Relaxed structures: P63/m Si3N4(11-20) on I-42d CuBS2(101)

2 cells of Si3N4(11-20) on 3 of CuBS2(101), with [0001] along [11-1]; the film is strained by +3.8% and −3.1% in the plane and −0.4% along its normal. The learned potential PET-MAD placed the film on the substrate, for up to three pairs of terminations. DFT then relaxed up to 6 Å on each side of the interface, with the rest of the substrate held and the rest of the film rigid, and the same atoms of each slab alone.

The interface (30 B, 30 Cu, 80 N, 60 S and 60 Si atoms), relaxed in r2SCAN+rVV10:
260
Lattice="-2.4872 5.1469 0 -12.4358 -5.1469 0 0 0 56" pbc="T T F"
S -11.225 -2 7.404
S -6.25 -2 7.404
S -3.763 3.147 7.404
S -11.457 1.064 8.033
S -6.483 1.064 8.033
S -1.509 1.064 8.033
B -12.168 -0.644 8.221
B -7.193 -0.644 8.221
B -2.219 -0.644 8.221
B -9.972 -2.586 8.709
B -7.485 2.561 8.709
B -2.511 2.561 8.709
S -13.757 -0.995 9.051
S -8.783 -0.995 9.051
S -3.808 -0.995 9.051
Cu -12.499 -4.419 9.779
Cu -10.011 0.728 9.779
Cu -5.037 0.728 9.779
S -10.921 -2.906 10.367
S -8.433 2.241 10.367
S -3.459 2.241 10.367
Cu -12.429 -1.292 10.86
Cu -7.454 -1.292 10.86
Cu -4.967 3.855 10.86
S -11.195 0.425 11.674
S -6.221 0.425 11.674
S -1.247 0.425 11.674
B -9.952 -3.274 11.992
B -7.465 1.873 11.992
B -2.49 1.873 11.992
S -13.942 -1.679 12.528
S -8.968 -1.679 12.528
S -6.481 3.468 12.528
B -9.949 -0.092 13.072
B -4.974 -0.092 13.072
B -2.487 5.055 13.072
S -11.192 -3.779 13.386
S -8.705 1.368 13.386
S -3.731 1.368 13.386
Cu -12.436 -2.064 14.161
Cu -7.462 -2.064 14.161
Cu -4.974 3.083 14.161
S -10.929 -0.477 14.705
S -5.955 -0.477 14.705
S -3.468 4.67 14.705
Cu -9.949 -4.037 15.25
Cu -7.462 1.11 15.25
Cu -2.487 1.11 15.25
S -13.679 -2.323 16.024
S -8.705 -2.323 16.024
S -6.218 2.824 16.024
B -9.949 -0.863 16.338
B -4.974 -0.862 16.338
B -2.487 4.284 16.338
S -11.455 -4.422 16.883
S -8.968 0.725 16.883
S -3.994 0.725 16.883
B -12.436 -2.835 17.427
B -7.462 -2.835 17.427
B -4.974 2.312 17.427
S -11.192 -1.375 17.741
S -6.218 -1.375 17.741
S -3.731 3.772 17.741
Cu -12.436 0.339 18.516
Cu -7.462 0.339 18.516
Cu -2.487 0.339 18.516
S -8.442 -3.22 19.06
S -5.955 1.927 19.06
S -0.981 1.927 19.06
Cu -9.949 -1.633 19.605
Cu -4.974 -1.633 19.605
Cu -2.487 3.514 19.605
S -13.679 0.081 20.379
S -8.705 0.081 20.379
S -3.731 0.081 20.379
B -12.436 -3.606 20.693
B -9.949 1.541 20.693
B -4.974 1.541 20.693
S -11.455 -2.018 21.238
S -6.481 -2.018 21.238
S -3.994 3.128 21.238
B -12.436 -0.431 21.782
B -7.462 -0.431 21.782
B -2.487 -0.431 21.782
S -11.192 1.029 22.096
S -6.218 1.029 22.096
S -1.244 1.029 22.096
Cu -9.949 -2.404 22.871
Cu -7.462 2.743 22.871
Cu -2.487 2.743 22.871
S -13.435 -0.802 23.434
S -8.474 -0.804 23.392
S -3.442 -0.828 23.418
Cu -4.938 0.759 23.935
Cu -12.479 -4.387 24.013
Cu -10.018 0.745 23.998
S -8.741 2.497 24.617
S -11.243 -2.641 24.746
S -3.69 2.446 24.744
B -7.48 -1.186 25.006
B -12.469 -1.18 25.093
B -4.967 3.92 25.058
S -6.496 0.405 25.506
S -1.447 0.3 25.748
S -11.516 0.396 25.654
B -7.508 1.989 25.997
B -9.975 -3.067 26.144
B -2.451 1.927 26.181
S -8.626 -1.738 26.437
S -6.232 3.435 26.434
S -13.71 -1.668 26.555
Cu -9.803 0.034 26.964
Cu -5.112 -0.055 27.191
S -8.633 1.8 27.487
S -3.541 1.558 27.725
Cu -4.096 3.892 27.778
S -10.641 -3.254 27.914
Cu -14.464 0.025 28.188
Cu -12.5 -2.094 28.406
N -6.318 -0.573 28.743
N -7.655 1.961 28.855
Cu -8.856 -2.986 29.276
Si -5.429 -1.662 29.63
Si -6.636 0.805 29.595
N -3.821 -0.969 29.88
Si -3.639 0.738 29.887
Si -4.819 3.31 29.9
N -12.324 -4.633 30.034
N -13.518 -2.018 30.05
N -5.123 1.611 30
Si -0.858 1.654 30.821
Si -2.096 4.208 30.85
N -2.525 1.062 31.126
Si -7.689 -2.682 31.198
N -6.041 -1.979 31.219
N -7.223 0.613 31.224
N -3.751 3.614 31.184
Si -8.53 0.079 32.118
N -8.715 -1.589 32.234
N -9.948 1.002 32.229
N -12.649 -3.267 32.466
N -13.891 -0.686 32.48
Si -6.182 1.072 32.506
Si -5.065 -1.557 32.562
N -4.754 0.146 32.658
Si -3.132 0.834 32.724
N -6.019 2.751 32.678
Si -4.388 3.412 32.751
Si -11.623 -4.358 33.308
Si -12.855 -1.782 33.304
N -10.006 -3.701 33.524
Si -9.757 -2.013 33.546
N -11.245 -1.121 33.546
Si -11 0.581 33.543
N -2.105 -0.251 33.58
N -3.361 2.305 33.585
N -7.451 0.522 33.752
N -6.048 -1.984 33.935
Si -7.178 -0.966 34.715
Si -8.437 1.657 34.724
N -12.261 -4.554 34.93
N -13.504 -1.983 34.926
N -8.778 -1.565 34.937
N -10.021 1.015 34.936
Si -1.445 -0.012 35.142
Si -2.688 2.561 35.142
N -2.538 1.054 35.96
N -3.781 3.627 35.96
Si -11.293 -4.139 36.302
N -11.027 -2.436 36.337
Si -12.537 -1.566 36.302
N -6.444 -0.649 36.271
N -12.271 0.137 36.337
N -7.687 1.925 36.271
Si -9.42 -1.774 36.517
Si -10.663 0.799 36.517
Si -5.391 -1.734 37.112
Si -6.635 0.839 37.112
N -3.784 -1.07 37.291
Si -3.519 0.632 37.328
N -5.028 1.504 37.291
Si -4.763 3.205 37.328
N -8.362 -2.857 37.356
N -9.605 -0.284 37.356
N -12.28 -4.561 37.667
N -13.524 -1.988 37.667
Si -0.932 1.653 38.487
Si -2.176 4.227 38.487
N -6.047 -1.964 38.701
N -7.29 0.61 38.701
N -2.547 1.03 38.709
N -3.791 3.603 38.709
Si -7.662 -2.586 38.924
Si -8.906 -0.012 38.924
N -8.756 -1.52 39.742
N -9.999 1.054 39.742
N -12.662 -3.222 40.052
Si -5.075 -1.566 40.084
N -13.905 -0.649 40.052
N -4.809 0.137 40.118
Si -6.319 1.008 40.084
N -6.053 2.711 40.118
Si -3.202 0.799 40.299
Si -4.445 3.373 40.299
Si -11.609 -4.308 40.894
Si -12.853 -1.735 40.894
N -10.002 -3.643 41.073
Si -9.737 -1.942 41.109
N -11.246 -1.07 41.073
N -2.144 -0.284 41.138
Si -10.981 0.632 41.109
N -3.387 2.29 41.138
N -6.062 -1.988 41.449
N -7.306 0.586 41.449
Si -7.15 -0.92 42.269
Si -8.394 1.653 42.269
N -12.264 -4.537 42.483
N -13.508 -1.963 42.483
N -8.765 -1.544 42.491
N -10.009 1.03 42.491
Si -1.405 0.001 42.671
Si -2.649 2.575 42.671
N -2.412 1.1 43.64
N -3.656 3.674 43.64
Si -11.246 -4.074 43.841
Si -12.489 -1.501 43.841
N -6.51 -0.67 43.829
N -7.753 1.903 43.829
N -11.025 -2.394 43.908
N -12.268 0.18 43.908
Si -9.367 -1.74 44.129
Si -10.61 0.833 44.129
Si -5.529 -1.788 44.667
N -3.888 -1.096 44.73
Si -6.772 0.785 44.667
N -5.131 1.477 44.73
N -8.339 -2.84 44.938
N -9.583 -0.266 44.938
Si -3.674 0.586 44.884
Si -4.918 3.16 44.884
N -12.356 -4.497 45.168
N -13.6 -1.924 45.168
Si -1.369 1.546 45.355
Si -2.612 4.12 45.355
N -2.71 1.056 46.189
N -3.953 3.63 46.189
N -6.049 -1.927 46.264
N -7.293 0.646 46.264
Si -7.769 -2.634 46.665
Si -9.012 -0.061 46.665
Si -4.889 -1.477 47.342
Si -6.132 1.096 47.342
N -8.649 -1.474 47.38
N -9.893 1.099 47.38
N -4.815 0.143 47.751
N -6.058 2.716 47.751
Si -3.053 0.951 48.035
Si -4.297 3.524 48.035
N -2.055 -0.155 48.634
N -3.299 2.419 48.634

The strained slab of P63/m Si3N4(11-20) alone (80 N and 60 Si atoms), relaxed in r2SCAN+rVV10:
140
Lattice="-2.4872 5.1469 0 -12.4358 -5.1469 0 0 0 33.6" pbc="T T F"
N -6.55 -0.783 6.847
N -7.793 1.79 6.847
Si -5.536 -1.881 7.436
Si -6.779 0.693 7.436
N -3.805 -1.084 7.732
N -5.049 1.489 7.732
N -12.378 -4.612 8.106
N -13.621 -2.039 8.106
Si -3.729 0.537 8.153
Si -4.972 3.111 8.153
Si -0.83 1.691 8.806
Si -2.073 4.265 8.806
N -2.57 0.981 9.231
N -3.813 3.555 9.231
N -5.916 -1.997 9.295
N -7.159 0.576 9.295
Si -7.258 -2.492 10.114
Si -8.502 0.081 10.114
N -8.704 -1.595 10.332
N -9.948 0.979 10.332
N -12.708 -3.257 10.568
Si -4.944 -1.528 10.593
N -13.952 -0.683 10.568
Si -6.188 1.046 10.593
N -4.73 0.156 10.754
Si -3.08 0.851 10.822
N -5.974 2.73 10.754
Si -4.323 3.425 10.822
Si -11.687 -4.358 11.364
Si -12.93 -1.785 11.364
N -10.026 -3.703 11.611
N -11.27 -1.13 11.611
Si -9.812 -2.026 11.651
N -2.107 -0.27 11.682
Si -11.056 0.548 11.651
N -3.35 2.304 11.682
N -6.203 -2.042 11.862
N -7.447 0.532 11.862
Si -7.212 -0.943 12.821
Si -8.455 1.631 12.821
N -12.272 -4.543 13.024
N -13.515 -1.97 13.024
N -8.795 -1.56 13.016
N -10.038 1.013 13.016
Si -1.451 -0.009 13.23
Si -2.695 2.565 13.23
N -2.544 1.057 14.047
N -3.788 3.63 14.047
Si -11.3 -4.136 14.39
N -11.033 -2.433 14.424
Si -12.543 -1.562 14.39
N -6.45 -0.646 14.358
N -12.277 0.14 14.424
N -7.694 1.928 14.358
Si -9.426 -1.771 14.605
Si -10.669 0.802 14.605
Si -5.397 -1.731 15.2
Si -6.641 0.842 15.2
N -8.368 -2.854 15.444
N -3.791 -1.067 15.379
N -9.612 -0.281 15.444
Si -3.526 0.635 15.415
N -5.034 1.507 15.379
Si -4.769 3.209 15.415
N -12.286 -4.558 15.755
N -13.53 -1.984 15.755
Si -0.939 1.657 16.575
Si -2.182 4.23 16.575
N -6.053 -1.96 16.788
N -7.296 0.613 16.788
N -2.554 1.033 16.797
N -3.797 3.607 16.797
Si -7.669 -2.582 17.012
Si -8.912 -0.009 17.012
N -8.762 -1.517 17.829
N -10.006 1.057 17.829
N -12.668 -3.219 18.14
N -13.911 -0.646 18.14
Si -5.082 -1.562 18.171
N -4.815 0.14 18.206
Si -6.325 1.011 18.171
N -6.059 2.714 18.206
Si -3.208 0.802 18.387
Si -4.452 3.376 18.387
Si -11.615 -4.305 18.981
Si -12.859 -1.731 18.981
N -10.009 -3.64 19.161
Si -9.743 -1.938 19.197
N -11.252 -1.067 19.161
N -2.15 -0.281 19.225
Si -10.987 0.635 19.197
N -3.394 2.293 19.225
N -6.068 -1.984 19.537
N -7.312 0.589 19.537
Si -7.157 -0.917 20.357
Si -8.4 1.656 20.357
N -12.271 -4.534 20.57
N -13.514 -1.96 20.57
N -8.772 -1.54 20.579
N -10.015 1.033 20.579
Si -1.411 0.005 20.758
Si -2.655 2.578 20.758
N -2.418 1.103 21.727
N -3.662 3.677 21.727
Si -11.252 -4.071 21.928
Si -12.495 -1.497 21.928
N -6.516 -0.667 21.917
N -7.76 1.907 21.917
N -11.031 -2.391 21.996
N -12.275 0.183 21.996
Si -9.373 -1.737 22.216
Si -10.617 0.836 22.216
Si -5.535 -1.785 22.755
N -3.894 -1.093 22.817
Si -6.779 0.789 22.755
N -5.138 1.481 22.817
N -8.346 -2.837 23.026
N -9.589 -0.263 23.026
Si -3.68 0.589 22.972
Si -4.924 3.163 22.972
N -12.363 -4.494 23.256
N -13.606 -1.921 23.256
Si -1.375 1.549 23.443
Si -2.618 4.123 23.443
N -2.716 1.059 24.277
N -3.96 3.633 24.277
N -6.055 -1.924 24.351
N -7.299 0.649 24.351
Si -7.775 -2.631 24.753
Si -9.019 -0.057 24.753
Si -4.895 -1.474 25.43
Si -6.138 1.099 25.43
N -8.656 -1.471 25.468
N -9.899 1.102 25.468
N -4.821 0.146 25.838
N -6.065 2.72 25.838
Si -3.06 0.954 26.122
Si -4.303 3.528 26.122
N -2.061 -0.152 26.721
N -3.305 2.422 26.721

The interface (30 B, 30 Cu, 80 N, 60 S and 60 Si atoms), relaxed in r2SCAN+rVV10:
260
Lattice="-2.4872 5.1469 0 -12.4358 -5.1469 0 0 0 56" pbc="T T F"
S -13.084 -0.059 6.996
S -8.109 -0.059 6.996
S -3.135 -0.059 6.996
Cu -9.862 -1.193 7.147
Cu -4.887 -1.193 7.147
Cu -2.4 3.954 7.147
Cu -12.195 -3.938 7.968
Cu -9.708 1.209 7.968
Cu -4.734 1.209 7.968
S -11.245 -2.009 8.517
S -6.271 -2.009 8.517
S -3.783 3.138 8.517
B -12.481 -0.499 8.762
B -7.507 -0.499 8.762
B -2.533 -0.499 8.762
S -11.454 1.075 9.333
S -6.479 1.075 9.333
S -1.505 1.075 9.333
B -9.939 -2.486 9.894
B -7.451 2.661 9.894
B -2.477 2.661 9.894
S -13.689 -1.021 10.204
S -8.715 -1.021 10.204
S -3.74 -1.021 10.204
Cu -12.448 -4.452 10.976
Cu -9.961 0.695 10.976
Cu -4.987 0.695 10.976
S -10.921 -2.882 11.52
S -8.434 2.265 11.52
S -3.46 2.265 11.52
Cu -12.436 -1.294 12.064
Cu -7.462 -1.294 12.064
Cu -4.974 3.853 12.064
S -11.192 0.421 12.838
S -6.218 0.42 12.838
S -1.244 0.42 12.838
B -9.949 -3.266 13.152
B -7.462 1.881 13.152
B -2.487 1.881 13.152
S -13.942 -1.679 13.697
S -8.968 -1.679 13.697
S -6.481 3.468 13.697
B -9.949 -0.092 14.241
B -4.974 -0.092 14.241
B -2.487 5.055 14.241
S -11.192 -3.779 14.555
S -8.705 1.368 14.555
S -3.731 1.368 14.555
Cu -12.436 -2.064 15.33
Cu -7.462 -2.064 15.33
Cu -4.974 3.083 15.33
S -10.929 -0.477 15.874
S -5.955 -0.477 15.874
S -3.468 4.67 15.874
Cu -9.949 -4.037 16.419
Cu -7.462 1.11 16.419
Cu -2.487 1.11 16.419
S -13.679 -2.323 17.193
S -8.705 -2.323 17.193
S -6.218 2.824 17.193
B -9.949 -0.863 17.508
B -4.974 -0.862 17.508
B -2.487 4.284 17.508
S -11.455 -4.422 18.052
S -8.968 0.725 18.052
S -3.994 0.725 18.052
B -12.436 -2.835 18.596
B -7.462 -2.835 18.596
B -4.974 2.312 18.596
S -11.192 -1.375 18.91
S -6.218 -1.375 18.91
S -3.731 3.772 18.91
Cu -12.436 0.339 19.685
Cu -7.462 0.339 19.685
Cu -2.487 0.339 19.685
S -8.442 -3.22 20.229
S -5.955 1.927 20.229
S -0.981 1.927 20.229
Cu -9.949 -1.633 20.774
Cu -4.974 -1.633 20.774
Cu -2.487 3.514 20.774
S -13.679 0.081 21.548
S -8.705 0.081 21.548
S -3.731 0.081 21.548
B -12.436 -3.606 21.862
B -9.949 1.541 21.862
B -4.974 1.541 21.862
S -11.455 -2.018 22.407
S -6.481 -2.018 22.407
S -3.994 3.128 22.407
B -12.438 -0.428 22.944
B -7.463 -0.405 22.924
B -2.511 -0.462 22.977
S -11.171 1.013 23.279
S -1.255 1.001 23.273
S -6.236 1.053 23.253
Cu -9.824 -2.349 23.971
Cu -2.471 2.736 24.023
Cu -7.591 2.713 24.169
S -3.458 -0.906 24.637
S -13.399 -0.824 24.56
S -8.407 -0.694 24.612
Cu -4.949 0.713 25.049
Cu -12.489 -4.471 25.145
Cu -10.011 0.858 25.215
S -11.192 -2.726 25.697
S -3.728 2.386 25.832
B -7.073 -1.006 25.909
S -6.343 -2.619 26.113
B -12.446 -1.266 26.196
B -4.911 3.903 26.292
B -2.169 1.991 26.709
S -6.22 0.355 26.803
S -11.49 0.296 26.907
S -1.431 0.307 26.901
B -10.193 -3.437 27.062
S -13.673 -1.805 27.507
S -5.938 3.391 27.828
B -6.821 1.778 27.85
S -10.51 -2.499 28.531
N -7.509 1.418 29.114
N -6.244 -1.148 29.243
Si -7.288 -0.111 29.895
Si -8.588 2.526 29.87
N -10.185 1.731 30.115
Si -9.216 -2.538 30.2
N -8.887 -0.796 30.275
N -12.937 -2.555 30.525
N -14.141 0.047 30.468
Si -10.293 0.097 30.475
Si -11.93 -3.656 31.17
Si -13.22 -1.092 31.159
N -10.195 -2.94 31.521
N -11.464 -0.379 31.528
N -6.83 0.115 31.635
N -8.074 2.598 31.623
Si -5.497 0.567 32.504
Si -6.748 3.127 32.478
N -4.056 -0.343 32.664
N -5.292 2.244 32.667
N -12.461 -3.833 32.931
N -13.715 -1.254 32.928
Si -7.853 -0.42 32.894
Si -9.089 2.152 32.928
Si -9.688 -2.795 33.102
N -8.027 -2.089 33.113
Si -10.953 -0.233 33.128
N -9.291 0.478 33.099
Si -13.49 -2.731 33.703
Si -14.735 -0.155 33.714
N -2.723 1.764 33.937
N -3.965 4.342 33.946
N -10.658 -1.677 33.991
Si -2.932 0.089 33.98
N -11.904 0.905 33.99
Si -4.173 2.668 33.982
N -6.537 0.111 34.163
N -7.785 2.683 34.167
Si -5.538 -0.991 35.144
Si -6.779 1.581 35.144
N -3.955 -0.379 35.34
N -5.197 2.195 35.34
N -12.908 -2.54 35.357
N -14.15 0.033 35.362
Si -11.293 -1.925 35.553
Si -12.537 0.649 35.553
N -10.2 -2.99 36.37
N -11.444 -0.417 36.37
N -6.294 -1.288 36.681
N -1.711 0.5 36.747
N -7.538 1.286 36.681
Si -1.445 2.202 36.712
N -2.955 3.073 36.747
Si -2.688 4.776 36.712
Si -3.318 -0.163 36.928
Si -4.562 2.411 36.928
Si -7.347 -0.202 37.522
Si -8.591 2.371 37.522
Si -9.219 -2.569 37.738
N -8.954 -0.867 37.702
Si -10.462 0.005 37.738
N -10.197 1.706 37.702
N -4.376 0.921 37.766
N -5.62 3.494 37.766
N -12.894 -2.523 38.077
N -14.137 0.051 38.077
Si -11.806 -3.59 38.897
Si -13.049 -1.017 38.897
N -10.191 -2.967 39.12
N -11.434 -0.393 39.12
N -6.691 0.027 39.111
N -7.935 2.6 39.111
Si -5.075 0.649 39.334
Si -6.319 3.222 39.334
N -3.982 -0.417 40.152
N -5.226 2.157 40.152
N -12.512 -3.861 40.463
N -7.929 -2.074 40.529
N -13.756 -1.288 40.463
Si -7.663 -0.371 40.494
N -9.173 0.5 40.529
Si -8.906 2.202 40.494
Si -9.536 -2.736 40.709
Si -10.78 -0.163 40.709
Si -13.565 -2.776 41.304
Si -14.808 -0.202 41.304
N -10.594 -1.653 41.548
Si -3.001 0.005 41.52
N -11.838 0.92 41.548
N -2.736 1.706 41.483
Si -4.244 2.578 41.52
N -3.979 4.28 41.483
N -6.676 0.051 41.859
N -7.919 2.624 41.859
Si -5.588 -1.017 42.679
Si -6.831 1.557 42.679
N -12.909 -2.547 42.893
N -3.973 -0.393 42.901
N -14.153 0.027 42.893
N -5.216 2.18 42.901
Si -11.333 -1.938 43.081
Si -12.577 0.635 43.081
N -10.326 -3.037 44.05
N -11.57 -0.464 44.05
N -6.228 -1.267 44.239
N -7.472 1.307 44.239
N -1.713 0.457 44.319
Si -1.492 2.137 44.251
N -2.957 3.031 44.319
Si -2.736 4.711 44.251
Si -3.371 -0.196 44.539
Si -4.615 2.377 44.539
N -8.85 -0.841 45.14
Si -7.209 -0.149 45.078
N -10.094 1.733 45.14
Si -8.453 2.425 45.078
Si -9.064 -2.523 45.294
Si -10.307 0.05 45.294
N -4.399 0.903 45.348
N -5.642 3.477 45.348
N -12.818 -2.586 45.578
N -14.061 -0.013 45.578
Si -11.369 -3.483 45.766
Si -12.613 -0.909 45.766
N -10.028 -2.993 46.6
N -11.272 -0.42 46.6
N -6.689 -0.009 46.674
N -7.932 2.564 46.674
Si -4.969 0.697 47.075
Si -6.213 3.271 47.075
Si -7.849 -0.459 47.752
N -4.089 -0.463 47.79
Si -9.093 2.114 47.752
N -5.332 2.111 47.79
N -7.923 -2.08 48.161
N -9.167 0.494 48.161
Si -9.685 -2.888 48.445
Si -10.928 -0.314 48.445
N -10.683 -1.782 49.044
N -11.927 0.791 49.044

The interface (30 B, 30 Cu, 80 N, 60 S and 60 Si atoms), relaxed in r2SCAN+rVV10:
260
Lattice="-2.4872 5.1469 0 -12.4358 -5.1469 0 0 0 56" pbc="T T F"
S -11.225 -2 7.004
S -6.25 -2 7.004
S -3.763 3.147 7.004
S -11.457 1.064 7.633
S -6.483 1.064 7.633
S -1.509 1.064 7.633
B -12.168 -0.644 7.821
B -7.193 -0.644 7.821
B -2.219 -0.644 7.821
B -9.972 -2.586 8.309
B -7.485 2.561 8.309
B -2.511 2.561 8.309
S -13.757 -0.995 8.651
S -8.783 -0.995 8.651
S -3.808 -0.995 8.651
Cu -12.499 -4.419 9.379
Cu -10.011 0.728 9.379
Cu -5.037 0.728 9.379
S -10.921 -2.906 9.967
S -8.433 2.241 9.967
S -3.459 2.241 9.967
Cu -12.429 -1.292 10.461
Cu -7.454 -1.292 10.461
Cu -4.967 3.855 10.461
S -11.195 0.425 11.274
S -6.221 0.425 11.274
S -1.247 0.425 11.274
B -9.952 -3.274 11.593
B -7.465 1.873 11.593
B -2.49 1.873 11.593
S -13.942 -1.679 12.128
S -8.968 -1.679 12.128
S -6.481 3.468 12.128
B -9.949 -0.092 12.673
B -4.974 -0.092 12.673
B -2.487 5.055 12.673
S -11.192 -3.779 12.987
S -8.705 1.368 12.987
S -3.731 1.368 12.987
Cu -12.436 -2.064 13.761
Cu -7.462 -2.064 13.761
Cu -4.974 3.083 13.761
S -10.929 -0.477 14.306
S -5.955 -0.477 14.306
S -3.468 4.67 14.306
Cu -9.949 -4.037 14.85
Cu -7.462 1.11 14.85
Cu -2.487 1.11 14.85
S -13.679 -2.323 15.625
S -8.705 -2.323 15.625
S -6.218 2.824 15.625
B -9.949 -0.863 15.939
B -4.974 -0.862 15.939
B -2.487 4.284 15.939
S -11.455 -4.422 16.483
S -8.968 0.725 16.483
S -3.994 0.725 16.483
B -12.436 -2.835 17.027
B -7.462 -2.835 17.027
B -4.974 2.312 17.027
S -11.192 -1.375 17.342
S -6.218 -1.375 17.342
S -3.731 3.772 17.342
Cu -12.436 0.339 18.116
Cu -7.462 0.339 18.116
Cu -2.487 0.339 18.116
S -8.442 -3.22 18.661
S -5.955 1.927 18.661
S -0.981 1.927 18.661
Cu -9.949 -1.633 19.205
Cu -4.974 -1.633 19.205
Cu -2.487 3.514 19.205
S -13.679 0.081 19.98
S -8.705 0.081 19.98
S -3.731 0.081 19.98
B -12.436 -3.606 20.294
B -9.949 1.541 20.294
B -4.974 1.541 20.294
S -11.455 -2.018 20.838
S -6.481 -2.018 20.838
S -3.994 3.128 20.838
B -12.436 -0.431 21.383
B -7.462 -0.431 21.383
B -2.487 -0.431 21.383
S -11.192 1.029 21.697
S -6.218 1.029 21.697
S -1.244 1.029 21.697
Cu -9.949 -2.404 22.471
Cu -7.462 2.743 22.471
Cu -2.487 2.743 22.471
S -8.476 -0.813 23.004
S -3.482 -0.798 22.968
S -13.394 -0.817 23.055
Cu -4.981 0.776 23.538
Cu -12.438 -4.379 23.598
Cu -10.013 0.749 23.597
S -8.747 2.475 24.288
S -3.746 2.502 24.257
S -11.164 -2.674 24.4
B -7.489 -1.207 24.621
B -5.01 3.947 24.582
B -12.404 -1.222 24.712
S -6.521 0.406 25.107
S -1.537 0.394 25.246
S -11.436 0.356 25.301
B -7.487 1.991 25.682
B -2.562 2.029 25.711
B -9.982 -3.212 25.885
S -6.309 3.504 25.919
S -13.749 -1.683 26.105
S -8.635 -1.746 26.099
Cu -9.716 0.104 26.692
Cu -5.184 -0.028 26.816
Cu -12.274 -4.942 26.895
Cu -4.404 4.078 27.125
S -3.727 1.749 27.195
S -8.222 1.631 27.443
S -10.604 -3.575 27.634
Cu -12.417 -2.482 27.574
Cu -6.941 -1.58 27.616
Si -5.564 -0.595 29.193
Si -2.427 -0.755 29.27
N -4.07 -1.465 29.37
N -5.364 1.12 29.416
Si -3.762 1.789 29.448
Si -6.811 2.011 29.357
N -2.6 0.754 30.059
N -3.836 3.332 30.081
N -6.701 -1.116 30.365
N -7.964 1.455 30.423
Si -6.542 -2.607 31.278
Si -7.771 -0.058 31.273
N -12.794 -3.517 31.432
N -14.026 -0.949 31.436
N -8.099 -3.191 31.497
N -9.313 -0.685 31.491
Si -1.919 1.024 31.683
Si -3.155 3.605 31.695
N -1.863 -0.533 32.446
N -3.11 2.036 32.443
Si -11.856 -3.152 32.818
N -5.682 -2.245 32.754
Si -13.094 -0.579 32.822
N -6.921 0.321 32.751
N -10.365 -4.027 32.92
N -11.605 -1.454 32.918
Si -8.77 -3.381 33.05
Si -10.006 -0.815 33.045
Si -5.903 -0.771 33.622
Si -7.147 1.802 33.614
Si -2.807 -0.96 33.843
N -4.31 -0.092 33.815
Si -4.051 1.613 33.843
N -5.554 2.481 33.811
N -8.937 -1.89 33.91
N -10.172 0.686 33.895
N -12.833 -3.592 34.21
N -14.076 -1.019 34.211
Si -0.225 0.054 35.015
Si -1.469 2.627 35.015
N -6.576 -0.993 35.211
N -1.843 -0.572 35.23
N -7.818 1.58 35.207
N -3.087 2.001 35.23
Si -8.199 -1.604 35.443
Si -9.443 0.969 35.443
N -8.049 -3.112 36.261
N -9.293 -0.538 36.261
N -11.955 -4.814 36.572
N -13.198 -2.241 36.572
N -4.102 -1.455 36.637
Si -5.612 -0.584 36.603
N -5.346 1.118 36.637
Si -6.856 1.989 36.603
Si -2.495 -0.793 36.818
Si -3.738 1.781 36.818
Si -12.146 -3.327 37.413
Si -13.389 -0.753 37.413
Si -9.03 -3.534 37.629
N -10.539 -2.662 37.592
Si -10.274 -0.96 37.629
N -11.783 -0.088 37.592
N -2.681 0.698 37.657
N -3.924 3.271 37.657
N -6.599 -1.006 37.968
N -7.843 1.567 37.968
Si -6.444 -2.512 38.788
Si -7.687 0.061 38.788
N -12.801 -3.556 39.002
N -8.059 -3.136 39.01
N -14.045 -0.982 39.002
N -9.302 -0.562 39.01
Si -1.982 0.969 39.225
Si -3.225 3.543 39.225
N -1.831 -0.538 40.042
N -3.075 2.035 40.042
N -10.32 -4.028 40.419
Si -11.83 -3.158 40.385
N -5.737 -2.241 40.353
N -11.564 -1.455 40.419
Si -13.074 -0.584 40.385
N -6.98 0.333 40.353
Si -8.713 -3.366 40.6
Si -9.956 -0.793 40.6
Si -5.928 -0.753 41.194
Si -7.171 1.82 41.194
N -8.899 -1.876 41.438
Si -2.812 -0.96 41.41
N -4.321 -0.088 41.374
N -10.142 0.697 41.438
Si -4.056 1.613 41.41
N -5.565 2.485 41.374
N -12.817 -3.58 41.75
N -14.06 -1.006 41.75
Si -0.226 0.061 42.57
Si -1.469 2.635 42.57
N -6.583 -0.982 42.783
N -1.841 -0.562 42.792
N -7.827 1.591 42.783
N -3.084 2.011 42.792
Si -8.208 -1.609 43.005
Si -9.452 0.965 43.005
N -8.031 -3.107 43.809
N -9.275 -0.533 43.809
N -11.931 -4.804 44.099
N -13.174 -2.231 44.099
Si -5.589 -0.59 44.136
Si -6.833 1.984 44.136
N -4.1 -1.464 44.161
N -5.343 1.11 44.161
Si -2.509 -0.779 44.385
Si -3.753 1.795 44.385
Si -12.121 -3.319 44.977
Si -13.364 -0.746 44.977
N -10.512 -2.674 45.121
N -11.755 -0.1 45.121
Si -9.02 -3.55 45.229
Si -10.264 -0.976 45.229
N -2.77 0.682 45.25
N -4.013 3.256 45.25
N -6.485 -1.002 45.58
N -7.729 1.571 45.58
Si -6.524 -2.607 46.256
Si -7.768 -0.033 46.256
N -12.826 -3.494 46.507
N -14.069 -0.92 46.507
N -8.039 -3.165 46.567
N -9.282 -0.591 46.567
Si -1.924 1.056 46.751
Si -3.167 3.629 46.751
N -1.801 -0.469 47.606
N -3.045 2.105 47.606
N -5.667 -2.248 47.883
N -6.911 0.326 47.883
Si -5.594 -0.628 48.219
Si -6.837 1.945 48.219
Si -2.628 -0.832 49.042
N -4.249 -0.019 48.965
Si -3.871 1.742 49.042
N -5.492 2.555 48.965
